Relaxed structures: Ibam SiSe2(010) on Pnma SrZrO3(010)

1 cell of SiSe2(010) on 1 of SrZrO3(010), with [001] along [001]; the film is strained by −1.2% and −3.0% in the plane and +4.2% along its normal. The learned potential PET-MAD placed the film on the substrate, for up to three pairs of terminations. DFT then relaxed up to 6 Å on each side of the interface, with the rest of the substrate held and the rest of the film rigid, and the same atoms of each slab alone.

The interface (30 O, 16 Se, 8 Si, 10 Sr and 10 Zr atoms), relaxed in r2SCAN+rVV10:
74
Lattice="5.782 0 0 0 5.8258 0 0 0 53.76" pbc="T T F"
O 3.272 2.736 7.431
O 5.402 5.648 7.43
Sr 3.007 0.238 7.575
Sr 5.671 3.154 7.579
O 1.163 1.737 9.177
O 1.73 4.651 9.176
Zr 0.014 0.02 9.431
Zr 2.879 2.931 9.431
O 4.058 1.171 9.732
O 4.616 4.085 9.733
O 0.414 0.118 11.527
Sr 5.761 2.729 11.542
O 2.478 3.032 11.527
Sr 2.914 5.641 11.541
O 4.118 1.238 13.253
O 4.555 4.151 13.253
Zr 0 0 13.566
Zr 2.891 2.913 13.566
O 1.227 1.675 13.878
O 1.664 4.588 13.878
Sr 2.855 0.178 15.616
O 3.312 2.806 15.616
Sr 0.036 3.091 15.616
O 5.361 5.718 15.616
O 1.227 1.675 17.354
O 1.664 4.588 17.354
Zr 0 0 17.667
Zr 2.891 2.913 17.667
O 4.118 1.238 17.98
O 4.555 4.151 17.98
O 0.42 0.107 19.718
Sr 5.746 2.735 19.718
O 2.47 3.02 19.718
Sr 2.927 5.648 19.718
O 4.138 1.262 21.39
O 4.529 4.176 21.495
Zr 2.881 2.877 21.749
Zr 0.007 5.819 21.751
O 1.221 1.681 22.026
O 1.641 4.569 22.124
O 5.379 0.131 23.809
O 3.286 2.718 23.811
Sr 2.843 0.051 23.941
Sr 0.043 2.977 23.898
O 1.452 4.397 25.546
O 1.411 1.491 25.56
Zr 5.72 0.04 25.77
Zr 2.937 2.909 25.767
O 4.341 4.364 25.821
O 4.297 1.44 26.252
Se 2.862 3.019 28.864
Se 0.001 5.708 28.868
Si 1.432 4.363 30.03
Si 4.322 4.363 29.996
Se 5.755 3.103 31.237
Se 2.891 5.622 31.24
Se 5.771 0.21 33.742
Se 2.877 2.692 33.748
Si 1.436 1.445 34.993
Si 4.325 1.45 34.991
Se 2.882 0.208 36.241
Se 5.772 2.686 36.239
Se 2.88 3.123 38.768
Se 5.768 5.605 38.773
Si 1.434 4.363 40.016
Si 4.327 4.358 40.018
Se 5.773 3.121 41.266
Se 2.881 5.598 41.265
Se 5.765 0.194 43.839
Se 2.872 2.706 43.838
Si 1.427 1.45 45.069
Si 4.318 1.45 45.069
Se 2.873 0.207 46.311
Se 5.762 2.697 46.308

The strained slab of Ibam SiSe2(010) alone (16 Se and 8 Si atoms), relaxed in r2SCAN+rVV10:
24
Lattice="5.782 0 0 0 5.8258 0 0 0 30.72" pbc="T T F"
Se 2.885 3.114 6.552
Se 5.775 5.602 6.555
Si 1.439 4.356 7.793
Si 4.331 4.357 7.795
Se 5.777 3.098 9.024
Se 2.884 5.61 9.027
Se 0.001 0.198 11.599
Se 2.889 2.68 11.605
Si 4.337 1.438 12.848
Si 1.447 1.433 12.85
Se 2.894 0.196 14.098
Se 0.001 2.673 14.096
Se 2.892 3.111 16.625
Se 5.78 5.593 16.631
Si 4.338 4.346 17.876
Si 1.446 4.351 17.874
Se 0.003 3.109 19.123
Se 2.892 5.586 19.122
Se 5.776 0.181 21.696
Se 2.883 2.694 21.695
Si 1.438 1.438 22.926
Si 4.329 1.438 22.926
Se 2.884 0.195 24.168
Se 5.774 2.684 24.165

The interface (30 O, 16 Se, 8 Si, 10 Sr and 10 Zr atoms), relaxed in r2SCAN+rVV10:
74
Lattice="5.782 0 0 0 5.8258 0 0 0 53.76" pbc="T T F"
O 4.189 1.306 7.234
O 4.484 4.22 7.228
Zr 5.714 0.023 7.506
Zr 2.957 2.938 7.506
O 1.35 1.535 7.729
O 1.542 4.449 7.73
Sr 2.829 0.134 9.349
Sr 0.061 3.045 9.348
O 3.302 2.832 9.46
O 5.373 5.742 9.459
O 1.225 1.672 11.186
O 1.665 4.585 11.187
Zr 2.884 2.901 11.517
Zr 0.005 5.813 11.518
O 4.118 1.238 11.817
O 4.555 4.151 11.817
O 0.42 0.107 13.555
Sr 5.746 2.735 13.555
O 2.47 3.02 13.555
Sr 2.927 5.648 13.555
O 4.118 1.238 15.292
O 4.555 4.151 15.292
Zr 0 0 15.605
Zr 2.891 2.913 15.605
O 1.227 1.675 15.918
O 1.664 4.588 15.918
Sr 2.855 0.178 17.656
O 3.312 2.806 17.656
Sr 0.036 3.091 17.656
O 5.361 5.718 17.656
O 1.227 1.675 19.394
O 1.664 4.588 19.394
Zr 0 0 19.707
Zr 2.891 2.913 19.707
O 4.118 1.238 20.02
O 4.555 4.151 20.02
Sr 5.756 2.736 21.738
Sr 2.916 5.646 21.735
O 0.409 0.11 21.753
O 2.483 3.025 21.753
O 4.063 1.19 23.539
O 4.603 4.108 23.549
Zr 0.014 0.033 23.842
Zr 2.877 2.94 23.843
O 1.157 1.755 24.08
O 1.726 4.662 24.086
Sr 3.001 0.236 25.681
Sr 5.675 3.163 25.687
O 3.26 2.743 25.847
O 5.416 5.681 25.851
Se 0.137 2.792 29.015
Se 3.02 5.398 29.006
Si 1.576 4.108 30.202
Si 4.468 4.101 30.19
Se 3.023 2.844 31.422
Se 0.124 5.372 31.416
Se 0.136 2.441 33.931
Se 3.03 5.785 33.925
Si 1.583 1.2 35.174
Si 4.476 1.194 35.176
Se 3.03 2.435 36.422
Se 0.141 5.783 36.424
Se 0.139 2.872 38.951
Se 3.026 5.354 38.956
Si 1.585 4.107 40.202
Si 4.474 4.113 40.199
Se 3.031 2.87 41.449
Se 0.139 5.348 41.448
Se 0.13 2.455 44.021
Se 3.023 5.769 44.022
Si 1.576 1.2 45.252
Si 4.467 1.199 45.252
Se 3.02 2.446 46.491
Se 0.131 5.782 46.494
